Relaxed surfaces of GaCu2 (R3m)

Miller indices refer to the conventional cell with roughly a = 12.2 Å, c = 14.9 Å. A slab's termination, or an adsorbate's site, needn't be the most stable one. Unless it was free, the lattice is the bulk crystal's, which may come from another functional.

A (10-11) slab (68 Cu and 34 Ga atoms), relaxed in PBEsol with the first 53 atoms held:
102
Lattice="8.6177 0 0 -0.0236 8.6177 0 0 0 31.2529" pbc="T T F"
Cu 0.205 2.871 11.333
Cu 5.724 8.405 11.333
Ga 1.751 4.722 12.212
Ga 3.877 6.854 12.212
Ga 4.546 1.712 12.421
Ga 6.895 4.067 12.421
Cu 7.132 1.482 12.516
Cu 1.385 7.213 12.57
Cu 4.284 4.322 12.731
Ga 1.093 1.125 12.878
Ga 7.472 7.521 12.878
Cu 2.631 2.877 13.765
Cu 5.724 5.979 13.765
Cu 0.023 5.567 13.933
Cu 3.027 8.579 13.933
Cu 5.532 0.024 13.995
Cu 8.586 3.085 13.995
Cu 2.722 5.879 14.221
Cu 5.921 2.69 14.358
Ga 7.66 0.955 14.924
Ga 1.07 7.527 15.1
Cu 4.282 4.323 15.241
Cu 1.448 1.49 15.457
Cu 7.108 7.166 15.457
Ga 3.921 1.598 15.565
Ga 7.007 4.693 15.565
Ga 1.534 4.076 15.688
Ga 4.523 7.072 15.688
Cu 5.921 0.394 16.66
Cu 8.216 2.696 16.66
Cu 2.755 5.847 16.789
Cu 0.182 5.987 16.849
Cu 2.608 8.42 16.849
Ga 5.68 2.93 16.893
Cu 8.586 0.032 17.057
Cu 3.321 3.463 17.425
Cu 5.14 5.287 17.425
Ga 1.534 1.727 18.042
Ga 6.871 7.079 18.042
Cu 4.282 1.282 18.291
Cu 1.216 4.337 18.296
Cu 7.324 4.332 18.291
Cu 4.261 7.389 18.296
Ga 7.007 1.607 18.66
Ga 1.728 6.871 18.699
Cu 5.14 3.468 19.249
Cu 0 8.595 19.539
Cu 2.755 2.834 19.811
Cu 5.768 5.855 19.811
Cu 2.722 0.265 19.85
Cu 8.337 5.895 19.85
Cu 0.182 2.894 19.951
Cu 5.7 8.428 19.951
Ga 1.07 4.16 7.389
Ga 4.437 7.536 7.389
Cu 6.116 0.599 7.995
Cu 8.012 2.5 7.995
Ga 5.606 3.003 7.963
Cu 2.732 5.87 8.088
Cu 0.271 6.295 8.438
Cu 2.3 8.329 8.438
Cu 8.505 0.112 8.469
Cu 3.333 3.539 8.706
Cu 5.064 5.275 8.706
Ga 1.511 1.853 9.2
Ga 6.745 7.102 9.2
Cu 4.219 1.291 9.503
Cu 7.315 4.395 9.503
Cu 1.263 4.398 9.809
Cu 4.199 7.342 9.809
Ga 6.927 1.686 10.065
Ga 1.808 6.791 10.207
Cu 5.165 3.444 10.544
Cu -0.011 8.605 10.939
Cu 2.783 2.807 11.128
Cu 5.795 5.828 11.128
Cu 2.725 0.291 11.194
Cu 8.311 5.892 11.194
Ga 1.744 4.795 20.771
Ga 3.804 6.86 20.771
Ga 4.544 1.74 21.025
Ga 6.866 4.069 21.025
Cu 7.191 1.423 21.109
Cu 1.295 7.303 21.215
Cu 4.256 4.35 21.34
Ga 1.202 1.252 21.467
Ga 7.346 7.412 21.467
Cu 0.206 5.5 22.621
Cu 3.095 8.396 22.621
Cu 5.587 0.135 22.658
Cu 8.475 3.03 22.658
Cu 2.273 3.418 22.724
Cu 5.183 6.335 22.724
Cu 2.733 5.869 22.843
Cu 6.034 2.577 23.006
Ga 7.717 0.898 23.715
Ga 3.892 1.799 23.791
Cu 4.39 4.216 23.767
Ga 6.806 4.721 23.791
Ga 1.08 7.517 23.818
Cu 1.499 1.343 23.852
Cu 7.255 7.115 23.852
